Relaxed point defects in La2WO6 (Pmn21)

Each is one defect in a periodic cell, named by the atoms that it adds and removes. Nearby atoms may have rearranged, and its site needn't be the most stable one. Unless it was free, the lattice is the bulk crystal's, which may come from another functional.

F in place of one O atom (FLa24O71W12, charge +1), loosely relaxed in r2SCAN:
108
Lattice="0 8.8902 -5.5289 0 8.8902 5.5289 16.5782 0 0" pbc="T T T"
O 8.3 8.821 -5.31
O 1.579 7.782 -4.663
O 14.967 7.786 -4.657
O 12.561 7.1 -4.292
O 3.984 7.096 -4.236
O 6.905 6.983 -4.132
O 9.693 6.989 -4.128
O 12.354 10.127 -4.061
O 4.22 10.125 -4.046
O 1.329 10.784 -4.032
O 15.264 10.779 -4.027
La 16.485 6.273 -3.406
W 11.084 11.286 -2.857
La 8.303 8.564 -2.794
La 13.928 8.942 -2.75
La 2.622 8.952 -2.78
W 5.503 11.277 -2.85
W 0.001 11.115 -2.664
La 5.32 5.83 -2.601
La 11.291 5.857 -2.577
O 16.573 12.886 -2.574
O 0.036 8.958 -2.55
O 6.457 3.707 -1.971
O 10.132 3.715 -1.955
O 6.473 12.583 -1.951
O 10.131 12.602 -1.971
O 6.721 10.01 -1.848
O 9.882 10.012 -1.845
O 1.573 6.646 -1.67
O 14.913 6.823 -1.579
O 4.3 10.663 -1.496
O 12.304 10.679 -1.513
O 1.4 10.812 -1.363
O 15.204 10.787 -1.353
O 6.939 7.029 -1.277
O 9.588 7.01 -1.278
O 12.515 7.654 -1.305
O 3.943 7.674 -1.178
O 3.831 5.105 -0.787
O 12.763 5.082 -0.793
O 12.732 13.976 -0.82
O 3.866 13.975 -0.746
La 8.3 2.584 -0.489
La 8.322 11.474 -0.491
W 2.652 6.466 -0.26
W 13.808 6.483 -0.108
W 2.797 15.385 -0.096
W 13.746 15.393 -0.13
La 16.561 0.367 -0.006
La 10.943 8.833 0.009
La 5.679 8.89 -0.011
La 0.014 9.274 0.003
La 5.653 17.722 0.022
La 10.941 17.74 0.007
W 8.269 6.689 0.087
W 8.316 15.575 0.095
La 3.022 3.045 0.201
La 13.569 3.034 0.182
O 8.26 4.918 0.18
O 8.275 8.831 0.202
La 3.016 11.92 0.181
La 13.553 11.928 0.172
O 8.297 13.803 0.176
O 1.811 14.067 0.748
O 1.781 5.202 0.763
O 14.757 5.176 0.787
O 1.775 7.833 0.794
O 14.714 14.07 0.758
O 15.038 7.766 0.882
O 6.632 2.028 1.233
O 9.939 2.033 1.233
O 12.602 7.112 1.247
O 6.631 10.93 1.229
O 9.94 10.921 1.24
F 4.058 6.925 1.336
O 6.88 7.01 1.399
O 9.665 6.991 1.39
O 4.242 10.078 1.499
O 12.352 10.131 1.464
O 1.329 10.802 1.505
O 15.259 10.774 1.49
O 4.484 3.807 1.994
O 12.104 3.805 1.957
O 4.459 12.674 1.993
O 12.1 12.698 1.967
La 16.575 6.321 2.286
La 8.299 8.57 2.736
La 13.923 8.928 2.746
W 5.503 11.27 2.688
W 11.079 11.291 2.683
La 11.28 5.857 2.908
O 0.051 8.949 2.926
La 2.635 9.002 2.852
W 16.567 11.121 2.854
O 16.542 12.886 2.937
La 5.373 5.808 3.032
O 6.706 10.012 3.691
O 9.865 10.021 3.691
O 1.691 6.827 3.952
O 14.916 6.844 3.962
O 4.273 10.678 4.043
O 12.297 10.674 4.019
O 4.075 7.651 4.245
O 12.51 7.654 4.211
O 1.381 10.815 4.173
O 15.19 10.767 4.153
O 6.989 7.032 4.26
O 9.618 7.015 4.251

F in place of one O atom (FLa24O71W12, charge -1), loosely relaxed in r2SCAN:
108
Lattice="0 8.8902 -5.5289 0 8.8902 5.5289 16.5782 0 0" pbc="T T T"
O 8.291 8.805 -5.35
O 1.566 7.767 -4.599
O 15.011 7.768 -4.603
O 3.995 7.107 -4.271
O 12.585 7.109 -4.271
O 6.886 6.991 -4.139
O 9.696 6.991 -4.138
O 4.255 10.118 -4.082
O 12.325 10.118 -4.082
O 1.344 10.747 -4.057
O 15.233 10.749 -4.057
La -0.001 6.298 -3.269
W 5.52 11.29 -2.869
W 11.061 11.29 -2.869
La 8.292 8.54 -2.801
La 2.714 8.927 -2.777
La 13.864 8.925 -2.778
W -0.001 10.871 -2.662
La 5.298 5.851 -2.59
La 11.284 5.851 -2.591
O 16.573 8.962 -2.589
F 0.006 12.891 -2.593
O 6.458 3.713 -1.967
O 10.121 3.714 -1.969
O 6.458 12.611 -1.975
O 10.122 12.612 -1.976
O 6.73 10.013 -1.858
O 9.852 10.013 -1.859
O 1.655 6.874 -1.563
O 14.923 6.869 -1.564
O 4.304 10.668 -1.528
O 12.278 10.669 -1.529
O 1.445 10.835 -1.376
O 15.138 10.849 -1.375
O 6.967 7.007 -1.289
O 9.615 7.007 -1.29
O 4.079 7.648 -1.304
O 12.502 7.648 -1.304
O 3.789 5.08 -0.819
O 12.789 5.079 -0.818
O 3.789 13.991 -0.831
O 12.788 13.99 -0.829
La 8.291 2.577 -0.516
La 8.292 11.467 -0.505
La 0 0.31 -0.081
W 2.777 6.496 -0.104
W 13.801 6.495 -0.105
W 2.775 15.398 -0.096
W 13.803 15.398 -0.097
La 5.656 8.833 0.004
La 10.926 8.833 0.005
La -0.001 9.33 0.035
La 5.656 17.723 -0.009
La 10.924 17.723 -0.009
W 8.292 6.674 0.08
W 8.292 15.561 0.077
La 2.985 3.019 0.172
La 13.593 3.02 0.171
O 8.293 4.902 0.189
O 8.292 8.807 0.2
La 3.026 11.926 0.157
La 13.55 11.928 0.16
O 8.293 13.79 0.193
O 1.82 5.191 0.798
O 14.758 5.19 0.799
O 1.83 14.069 0.783
O 14.748 14.07 0.783
O 1.559 7.789 0.893
O 15.019 7.787 0.891
O 6.661 2.031 1.213
O 9.92 2.034 1.213
O 6.65 10.925 1.213
O 9.932 10.929 1.211
O 3.987 7.108 1.251
O 12.593 7.108 1.251
O 6.883 6.989 1.391
O 9.701 6.987 1.39
O 4.239 10.129 1.452
O 12.34 10.13 1.452
O 1.341 10.824 1.493
O 15.236 10.824 1.492
O 4.487 3.803 1.944
O 12.094 3.803 1.944
O 4.495 12.702 1.944
O 12.086 12.704 1.945
La 0 6.357 2.236
La 8.297 8.528 2.736
W 5.511 11.287 2.662
W 11.069 11.289 2.662
La 2.659 8.967 2.76
La 13.92 8.967 2.757
La 5.279 5.862 2.921
La 11.302 5.862 2.92
O -0.001 8.981 2.889
W -0.001 11.13 2.856
O 16.575 12.898 3.015
O 6.719 10.003 3.661
O 9.864 10.006 3.662
O 1.617 6.897 3.998
O 14.961 6.893 3.995
O 4.291 10.684 4.007
O 12.289 10.684 4.007
O 6.961 6.994 4.239
O 9.622 6.994 4.24
O 4.046 7.663 4.231
O 12.535 7.664 4.23
O 1.41 10.757 4.165
O 15.167 10.755 4.165

F in place of one O atom (FLa24O71W12, atomic moments summing to 0.9 μB), loosely relaxed in r2SCAN:
108
Lattice="0 8.8902 -5.5289 0 8.8902 5.5289 16.5782 0 0" pbc="T T T"
O 8.291 8.812 -5.349
O 1.574 7.759 -4.599
O 15.006 7.757 -4.603
O 4.001 7.1 -4.282
O 12.579 7.1 -4.282
O 6.899 6.988 -4.145
O 9.683 6.988 -4.145
O 4.26 10.122 -4.076
O 12.32 10.122 -4.077
O 1.361 10.726 -4.063
O 15.216 10.725 -4.065
La 0.001 6.291 -3.274
W 5.522 11.291 -2.866
W 11.059 11.291 -2.867
La 8.291 8.561 -2.807
La 2.71 8.931 -2.774
La 13.87 8.929 -2.778
W -0.001 10.906 -2.662
La 5.29 5.853 -2.587
La 11.292 5.853 -2.588
O 16.576 8.95 -2.593
F 0.001 12.937 -2.577
O 6.452 3.712 -1.969
O 10.127 3.713 -1.97
O 6.461 12.61 -1.976
O 10.119 12.61 -1.977
O 6.728 10.016 -1.855
O 9.854 10.016 -1.855
O 1.661 6.858 -1.559
O 14.919 6.855 -1.56
O 4.313 10.67 -1.524
O 12.269 10.67 -1.525
O 1.456 10.827 -1.373
O 15.127 10.834 -1.374
O 6.974 7.012 -1.289
O 9.608 7.012 -1.289
O 4.081 7.644 -1.303
O 12.501 7.645 -1.303
O 3.796 5.082 -0.81
O 12.782 5.082 -0.809
O 3.8 13.99 -0.827
O 12.776 13.989 -0.825
La 8.29 2.58 -0.517
La 8.291 11.467 -0.501
La 0 0.309 -0.063
W 2.783 6.493 -0.104
W 13.797 6.492 -0.104
W 2.78 15.393 -0.099
W 13.799 15.391 -0.1
La 5.651 8.84 0
La 10.931 8.84 0.001
La 0.001 9.298 0.015
La 5.648 17.725 -0.008
La 10.933 17.725 -0.01
W 8.291 6.68 0.076
W 8.291 15.564 0.075
La 2.986 3.021 0.187
La 13.594 3.021 0.187
O 8.292 4.908 0.168
O 8.292 8.815 0.205
La 3.023 11.929 0.151
La 13.555 11.93 0.152
O 8.292 13.795 0.178
O 1.827 5.194 0.803
O 14.754 5.194 0.802
O 1.832 14.068 0.776
O 14.748 14.066 0.775
O 1.573 7.787 0.887
O 15.006 7.787 0.886
O 6.662 2.033 1.222
O 9.918 2.035 1.221
O 3.994 7.105 1.248
O 12.586 7.105 1.248
O 6.641 10.929 1.222
O 9.941 10.932 1.22
O 6.897 6.985 1.385
O 9.685 6.985 1.385
O 4.233 10.13 1.454
O 12.346 10.13 1.455
O 1.322 10.821 1.49
O 15.255 10.821 1.49
O 4.484 3.801 1.954
O 12.098 3.801 1.954
O 4.486 12.703 1.951
O 12.096 12.704 1.953
La 0.001 6.358 2.231
La 8.29 8.55 2.732
W 5.498 11.292 2.666
W 11.081 11.293 2.666
La 2.65 8.957 2.755
La 13.928 8.956 2.756
La 5.281 5.86 2.927
La 11.299 5.859 2.926
O -0.001 8.974 2.904
W -0.001 11.12 2.855
O 16.576 12.888 2.99
O 6.707 10.008 3.664
O 9.872 10.009 3.664
O 1.623 6.894 4.002
O 14.955 6.889 3.998
O 4.28 10.683 4.006
O 12.299 10.683 4.007
O 6.969 6.999 4.24
O 9.612 7 4.239
O 4.048 7.661 4.222
O 12.532 7.66 4.222
O 1.387 10.777 4.154
O 15.19 10.776 4.153

F in place of one O atom (FLa24O71W12, charge +1), relaxed in HSE06:
108
Lattice="0 8.8902 -5.5289 0 8.8902 5.5289 16.5782 0 0" pbc="T T T"
O 8.285 8.825 -5.327
O 1.552 7.733 -4.516
O 15.03 7.735 -4.518
O 3.989 7.102 -4.281
O 12.588 7.103 -4.283
O 6.896 6.996 -4.142
O 9.671 6.995 -4.141
O 4.226 10.127 -4.086
O 12.349 10.125 -4.084
O 1.293 10.693 -4.008
O 15.293 10.694 -4.009
La 0.002 6.227 -3.247
W 5.503 11.294 -2.867
W 11.072 11.292 -2.867
La 8.284 8.543 -2.779
La 2.725 8.922 -2.765
La 13.858 8.925 -2.762
W 0.004 11.161 -2.694
La 5.295 5.847 -2.581
La 11.28 5.849 -2.58
O 0.006 12.901 -2.624
F -0.001 8.814 -2.538
O 6.442 3.71 -1.981
O 10.132 3.709 -1.98
O 6.429 12.602 -1.975
O 10.144 12.601 -1.975
O 6.698 10.016 -1.86
O 9.873 10.015 -1.861
O 1.657 6.876 -1.528
O 14.926 6.873 -1.529
O 4.27 10.686 -1.538
O 12.306 10.685 -1.538
O 1.343 10.707 -1.403
O 15.243 10.71 -1.403
O 6.968 7.01 -1.276
O 9.6 7.01 -1.276
O 4.081 7.634 -1.305
O 12.498 7.635 -1.304
O 3.779 5.074 -0.818
O 12.8 5.076 -0.815
O 3.734 14.001 -0.849
O 12.847 14.002 -0.849
La 8.287 2.571 -0.501
La 8.287 11.461 -0.499
W 2.786 6.485 -0.099
W 13.795 6.487 -0.098
W 2.77 15.407 -0.078
W 13.811 15.409 -0.078
La 5.654 8.835 -0.002
La 10.919 8.832 -0.001
La 5.651 17.732 -0.012
La 10.921 17.73 -0.01
W 8.285 6.678 0.089
La 0.005 9.311 0.119
W 8.285 15.576 0.083
La 2.996 3.023 0.184
La 13.583 3.023 0.184
O 8.284 4.915 0.16
O 8.285 8.817 0.204
La 3.029 11.939 0.173
La 13.552 11.939 0.175
O 8.284 13.813 0.15
O 1.838 5.191 0.8
O 14.745 5.193 0.801
O 1.835 14.066 0.782
O 14.748 14.068 0.782
O 1.585 7.78 0.916
O 15 7.781 0.913
O 6.626 2.038 1.221
O 9.945 2.038 1.221
O 3.997 7.094 1.244
O 12.582 7.097 1.243
O 6.637 10.921 1.222
O 9.935 10.922 1.223
O 6.896 6.99 1.39
O 9.672 6.99 1.392
O 4.233 10.141 1.442
O 12.342 10.14 1.444
O 1.33 10.844 1.519
O 15.258 10.843 1.518
O 4.476 3.799 1.946
O 12.1 3.798 1.948
O 4.502 12.703 1.923
O 12.074 12.702 1.925
La 0.002 6.384 2.247
La 8.284 8.546 2.745
W 5.506 11.294 2.658
W 11.068 11.293 2.658
La 2.693 8.958 2.752
La 13.891 8.961 2.752
La 5.275 5.856 2.937
La 11.3 5.857 2.938
O 0.004 8.979 2.857
W 0.004 11.103 2.899
O 0.004 12.861 3.056
O 6.695 10.015 3.667
O 9.875 10.014 3.666
O 4.272 10.706 3.99
O 12.304 10.703 3.99
O 1.585 6.993 4.074
O 15 6.995 4.074
O 6.963 7.017 4.25
O 9.606 7.017 4.25
O 4.04 7.651 4.235
O 12.54 7.653 4.236
O 1.38 10.723 4.182
O 15.207 10.723 4.183
La 0.004 9.057 5.401

F in place of one O atom (FLa24O71W12, atomic moments summing to 1 μB), loosely relaxed in HSE06:
108
Lattice="0 8.8902 -5.5289 0 8.8902 5.5289 16.5782 0 0" pbc="T T T"
O 8.281 8.81 -5.335
O 1.565 7.733 -4.538
O 15.023 7.734 -4.539
O 4.004 7.082 -4.298
O 12.576 7.082 -4.299
O 6.895 6.984 -4.144
O 9.669 6.985 -4.143
O 4.253 10.12 -4.078
O 12.319 10.118 -4.075
O 1.336 10.689 -4.027
O 15.254 10.688 -4.028
La 0.004 6.236 -3.27
W 5.524 11.29 -2.872
W 11.05 11.286 -2.873
La 8.282 8.534 -2.786
La 2.702 8.961 -2.756
La 13.882 8.962 -2.754
W 0.005 11.213 -2.66
La 5.274 5.847 -2.578
La 11.299 5.847 -2.577
F 0.005 8.813 -2.559
O 0.005 3.982 -2.474
O 0.008 12.952 -2.507
O 6.433 3.709 -1.986
O 10.138 3.705 -1.985
O 6.454 12.602 -1.988
O 10.119 12.602 -1.987
O 6.724 10.014 -1.86
O 9.846 10.012 -1.862
O 1.663 6.865 -1.539
O 14.924 6.865 -1.54
O 4.319 10.68 -1.527
O 12.259 10.676 -1.529
O 1.436 10.652 -1.366
O 15.155 10.653 -1.364
O 6.965 7.009 -1.281
O 9.6 7.009 -1.281
O 4.08 7.636 -1.302
O 12.499 7.635 -1.301
O 3.739 13.988 -0.857
O 12.841 13.989 -0.856
O 3.777 5.074 -0.812
O 12.806 5.074 -0.812
La 8.285 2.567 -0.521
La 8.286 11.452 -0.502
W 2.782 6.492 -0.1
W 13.802 6.492 -0.101
W 2.77 15.397 -0.086
W 13.812 15.399 -0.086
La 0.007 0.287 -0.024
La 5.647 8.837 -0.006
La 10.923 8.832 -0.004
La 5.649 17.728 -0.017
La 10.919 17.723 -0.017
O 8.281 4.912 0.145
W 8.283 6.677 0.085
La 0.007 9.347 0.094
La 3 11.917 0.133
La 13.58 11.914 0.135
W 8.283 15.566 0.081
La 2.977 3.016 0.209
La 13.604 3.013 0.21
O 8.284 8.809 0.211
O 8.282 13.803 0.152
O 1.835 5.196 0.805
O 14.752 5.196 0.804
O 1.833 14.06 0.774
O 14.752 14.061 0.773
O 1.593 7.786 0.906
O 14.996 7.787 0.904
O 6.648 2.035 1.214
O 9.921 2.032 1.216
O 4.005 7.09 1.245
O 12.578 7.091 1.243
O 6.631 10.918 1.219
O 9.939 10.917 1.22
O 6.896 6.982 1.388
O 9.668 6.98 1.389
O 4.229 10.132 1.443
O 12.347 10.128 1.444
O 1.332 10.853 1.527
O 15.259 10.852 1.526
O 4.491 12.698 1.919
O 12.083 12.693 1.923
O 4.486 3.792 1.952
O 12.088 3.79 1.953
La 0.005 6.387 2.248
La 8.283 8.54 2.747
W 5.489 11.295 2.651
W 11.083 11.29 2.652
La 2.675 8.958 2.76
La 13.911 8.959 2.759
La 5.27 5.853 2.937
La 11.306 5.856 2.937
O 0.007 8.992 2.882
W 0.005 11.109 2.901
O 6.696 10.011 3.663
O 9.87 10.008 3.661
O 1.615 6.965 4.043
O 14.972 6.965 4.044
O 4.274 10.701 3.993
O 12.302 10.696 3.992
O 6.963 7.005 4.246
O 9.602 7.005 4.245
O 4.054 7.651 4.224
O 12.529 7.653 4.227
O 1.39 10.745 4.181
O 15.2 10.745 4.183

Ce in place of one La atom (CeLa23O72W12, charge +1), loosely relaxed in r2SCAN:
108
Lattice="0 8.8902 -5.5289 0 8.8902 5.5289 16.5782 0 0" pbc="T T T"
O 8.29 8.815 -5.339
O 1.593 7.787 -4.711
O 14.991 7.784 -4.708
O 3.993 7.061 -4.268
O 12.589 7.059 -4.271
O 6.895 6.991 -4.141
O 9.683 6.992 -4.141
O 4.23 10.124 -4.078
O 12.347 10.124 -4.079
O 1.329 10.871 -4.024
O 15.25 10.87 -4.025
La 0.002 6.344 -3.298
W 5.506 11.288 -2.859
W 11.071 11.287 -2.861
La 8.287 8.576 -2.808
La 2.656 8.971 -2.777
La 13.923 8.971 -2.779
O 0.001 8.999 -2.68
W 0.002 11.201 -2.66
La 5.294 5.853 -2.577
La 11.285 5.856 -2.576
O 16.576 12.98 -2.587
O 6.433 3.708 -1.955
O 10.144 3.709 -1.956
O 6.447 12.605 -1.971
O 10.132 12.604 -1.971
O 6.701 10.016 -1.842
O 9.874 10.018 -1.842
O 1.557 6.985 -1.454
O 15.022 6.985 -1.457
O 4.265 10.687 -1.528
O 12.312 10.687 -1.527
O 1.368 10.806 -1.372
O 15.209 10.802 -1.374
O 6.967 7.026 -1.289
O 9.609 7.027 -1.29
O 4.022 7.659 -1.304
O 12.555 7.662 -1.302
O 3.735 5.108 -0.844
O 12.843 5.108 -0.844
O 3.822 13.948 -0.788
O 12.761 13.948 -0.791
La 8.285 2.581 -0.504
La 8.286 11.465 -0.49
W 2.739 6.486 -0.071
W 13.839 6.488 -0.073
La 0.003 9.098 -0.149
W 2.806 15.357 -0.086
W 13.775 15.357 -0.087
La 5.619 8.833 -0.009
La 10.951 8.833 -0.007
La 5.649 17.731 -0.008
La 10.932 17.728 -0.007
La 0.001 0.455 0.062
W 8.289 6.69 0.076
W 8.289 15.569 0.081
La 3.011 3.043 0.165
La 13.57 3.043 0.162
O 8.29 4.917 0.156
O 8.288 8.821 0.213
La 2.992 11.9 0.195
La 13.59 11.9 0.194
O 8.291 13.797 0.173
O 1.807 5.167 0.8
O 14.773 5.167 0.797
O 1.831 14.073 0.816
O 14.751 14.072 0.813
O 1.469 7.69 1.047
O 15.11 7.692 1.044
O 6.648 2.014 1.233
O 9.928 2.014 1.232
O 6.625 10.923 1.226
O 9.95 10.922 1.227
O 3.942 7.111 1.256
O 12.635 7.111 1.255
O 6.886 6.986 1.384
O 9.69 6.986 1.386
O 4.213 10.121 1.463
O 12.364 10.12 1.462
O 1.306 10.658 1.464
O 15.274 10.656 1.463
O 4.497 3.808 1.929
O 12.081 3.807 1.929
O 4.462 12.689 1.97
O 12.115 12.689 1.968
Ce 0.002 6.454 2.418
La 8.286 8.558 2.732
W 5.493 11.283 2.674
W 11.085 11.283 2.673
La 2.65 8.937 2.788
La 13.933 8.938 2.789
W 0.001 11.082 2.806
O 16.576 12.847 2.82
La 5.287 5.844 2.934
La 11.29 5.845 2.936
O 0.004 8.837 3.07
O 6.71 10.011 3.676
O 9.867 10.013 3.677
O 1.635 6.706 3.909
O 14.948 6.709 3.909
O 4.281 10.659 4.019
O 12.296 10.658 4.018
O 1.38 10.791 4.125
O 15.198 10.788 4.124
O 6.964 7.005 4.243
O 9.614 7.007 4.242
O 4.023 7.63 4.244
O 12.558 7.63 4.242

Ce in place of one La atom (CeLa23O72W12, charge -1, atomic moments summing to 1.8 μB), loosely relaxed in r2SCAN:
108
Lattice="0 8.8902 -5.5289 0 8.8902 5.5289 16.5782 0 0" pbc="T T T"
O 8.29 8.812 -5.316
O 1.561 7.814 -4.716
O 15.018 7.814 -4.716
O 3.973 7.114 -4.263
O 12.605 7.113 -4.264
O 6.887 6.99 -4.134
O 9.693 6.99 -4.135
O 4.24 10.129 -4.06
O 12.34 10.13 -4.06
O 1.335 10.781 -4.039
O 15.244 10.78 -4.039
La 0 6.33 -3.303
W 5.501 11.29 -2.852
W 11.077 11.291 -2.852
La 8.289 8.546 -2.787
La 2.635 8.941 -2.79
La 13.944 8.941 -2.79
W 0 11.106 -2.674
La 5.273 5.861 -2.6
La 11.305 5.862 -2.599
O 0.001 8.965 -2.585
O -0.001 12.878 -2.582
O 6.459 3.718 -1.977
O 10.118 3.719 -1.977
O 6.459 12.605 -1.967
O 10.119 12.606 -1.969
O 6.714 10.01 -1.852
O 9.864 10.011 -1.852
O 1.655 6.849 -1.571
O 14.925 6.85 -1.57
O 4.288 10.683 -1.505
O 12.29 10.685 -1.506
O 1.405 10.783 -1.361
O 15.173 10.782 -1.361
O 6.962 7.004 -1.286
O 9.617 7.005 -1.286
O 4.054 7.664 -1.307
O 12.526 7.665 -1.308
O 3.82 5.092 -0.808
O 12.76 5.093 -0.809
O 3.839 13.966 -0.77
O 12.741 13.966 -0.772
La 8.289 2.576 -0.497
La 8.289 11.462 -0.5
W 2.78 6.498 -0.105
W 13.799 6.499 -0.105
W 2.786 15.376 -0.112
W 13.793 15.376 -0.113
Ce 0 0.438 -0.019
La 5.633 8.833 0.004
La 10.947 8.834 0.003
La 0 9.264 -0.011
La 5.642 17.73 0.006
La 10.937 17.731 0.006
W 8.29 6.679 0.08
W 8.29 15.572 0.079
La 3.004 3.03 0.162
La 13.579 3.033 0.163
O 8.291 4.907 0.185
O 8.29 8.808 0.193
La 2.99 11.908 0.195
La 13.589 11.908 0.194
O 8.291 13.799 0.181
O 1.828 5.179 0.774
O 14.752 5.18 0.774
O 1.823 14.086 0.801
O 14.756 14.085 0.8
O 1.577 7.776 0.895
O 15.003 7.776 0.896
O 6.644 2.039 1.227
O 9.934 2.039 1.227
O 4.001 7.097 1.244
O 12.578 7.097 1.244
O 6.649 10.913 1.227
O 9.929 10.914 1.227
O 6.889 6.991 1.396
O 9.691 6.992 1.396
O 4.236 10.119 1.474
O 12.342 10.12 1.475
O 1.338 10.749 1.492
O 15.24 10.749 1.491
O 4.478 3.809 1.965
O 12.101 3.81 1.964
O 4.474 12.689 1.967
O 12.104 12.69 1.967
La 0.001 6.308 2.243
La 8.289 8.556 2.731
W 5.509 11.284 2.675
W 11.069 11.285 2.675
La 2.629 8.948 2.791
La 13.95 8.948 2.791
La 5.279 5.861 2.939
La 11.299 5.86 2.938
W 0 11.106 2.875
O 0.001 8.954 3.041
O -0.001 12.879 3.011
O 6.728 10.014 3.684
O 9.85 10.015 3.684
O 1.704 6.762 3.918
O 14.875 6.763 3.917
O 4.312 10.671 4.028
O 12.267 10.673 4.029
O 6.967 7.013 4.243
O 9.612 7.013 4.243
O 4.072 7.651 4.232
O 12.507 7.651 4.232
O 1.452 10.775 4.194
O 15.125 10.774 4.194

Ce in place of one La atom (CeLa23O72W12, atomic moments summing to 0.9 μB), loosely relaxed in r2SCAN:
108
Lattice="0 8.8902 -5.5289 0 8.8902 5.5289 16.5782 0 0" pbc="T T T"
O 8.29 8.823 -5.315
O 1.564 7.809 -4.712
O 15.014 7.809 -4.712
O 3.978 7.115 -4.259
O 12.601 7.114 -4.26
O 6.896 6.989 -4.139
O 9.684 6.99 -4.139
O 4.235 10.138 -4.066
O 12.343 10.138 -4.066
O 1.322 10.789 -4.048
O 15.256 10.789 -4.048
La 0.001 6.339 -3.305
W 5.5 11.298 -2.853
W 11.078 11.299 -2.852
La 8.287 8.564 -2.794
La 2.65 8.938 -2.8
La 13.929 8.938 -2.801
W 0 11.099 -2.678
La 5.277 5.862 -2.597
La 11.301 5.862 -2.597
O 0 8.956 -2.607
O -0.001 12.868 -2.57
O 6.449 3.718 -1.972
O 10.13 3.718 -1.973
O 6.457 12.61 -1.967
O 10.121 12.61 -1.968
O 6.707 10.016 -1.849
O 9.871 10.016 -1.849
O 1.622 6.894 -1.53
O 14.957 6.894 -1.53
O 4.28 10.691 -1.51
O 12.298 10.691 -1.509
O 1.388 10.772 -1.375
O 15.19 10.77 -1.375
O 6.967 7.014 -1.284
O 9.612 7.015 -1.285
O 4.047 7.661 -1.307
O 12.532 7.661 -1.306
O 3.798 5.098 -0.823
O 12.781 5.097 -0.823
O 3.847 13.959 -0.762
O 12.732 13.959 -0.763
La 8.289 2.586 -0.493
La 8.289 11.466 -0.496
W 2.778 6.502 -0.097
W 13.802 6.501 -0.097
La 0.001 9.161 -0.077
W 2.795 15.367 -0.106
W 13.784 15.366 -0.107
Ce 0 0.412 -0.021
La 5.628 8.84 -0.001
La 10.95 8.838 0.001
La 5.642 17.734 0.008
La 10.938 17.735 0.008
W 8.29 6.688 0.079
W 8.29 15.575 0.08
La 3.006 3.041 0.169
La 13.574 3.041 0.169
O 8.291 4.916 0.171
O 8.29 8.823 0.196
La 2.995 11.906 0.195
La 13.585 11.906 0.194
O 8.291 13.803 0.17
O 1.829 5.176 0.775
O 14.75 5.176 0.775
O 1.833 14.081 0.812
O 14.747 14.081 0.812
O 1.569 7.762 0.936
O 15.01 7.762 0.936
O 6.643 2.044 1.232
O 9.935 2.044 1.232
O 3.998 7.098 1.246
O 12.581 7.097 1.246
O 6.639 10.916 1.231
O 9.94 10.916 1.231
O 6.897 6.994 1.39
O 9.683 6.994 1.39
O 4.221 10.124 1.472
O 12.357 10.124 1.472
O 1.311 10.714 1.486
O 15.267 10.713 1.486
O 4.478 3.816 1.963
O 12.101 3.816 1.963
O 4.466 12.689 1.968
O 12.113 12.689 1.967
La 0.001 6.291 2.265
La 8.29 8.569 2.724
W 5.501 11.286 2.678
W 11.078 11.286 2.677
La 2.635 8.93 2.797
La 13.944 8.93 2.797
La 5.287 5.861 2.943
La 11.291 5.861 2.943
W 0 11.085 2.853
O -0.001 12.859 2.918
O 0 8.938 3.09
O 6.72 10.019 3.685
O 9.859 10.02 3.686
O 1.71 6.753 3.931
O 14.87 6.752 3.931
O 4.296 10.671 4.025
O 12.283 10.672 4.025
O 6.973 7.021 4.245
O 9.607 7.022 4.245
O 4.077 7.643 4.234
O 12.502 7.643 4.234
O 1.417 10.814 4.162
O 15.162 10.814 4.162
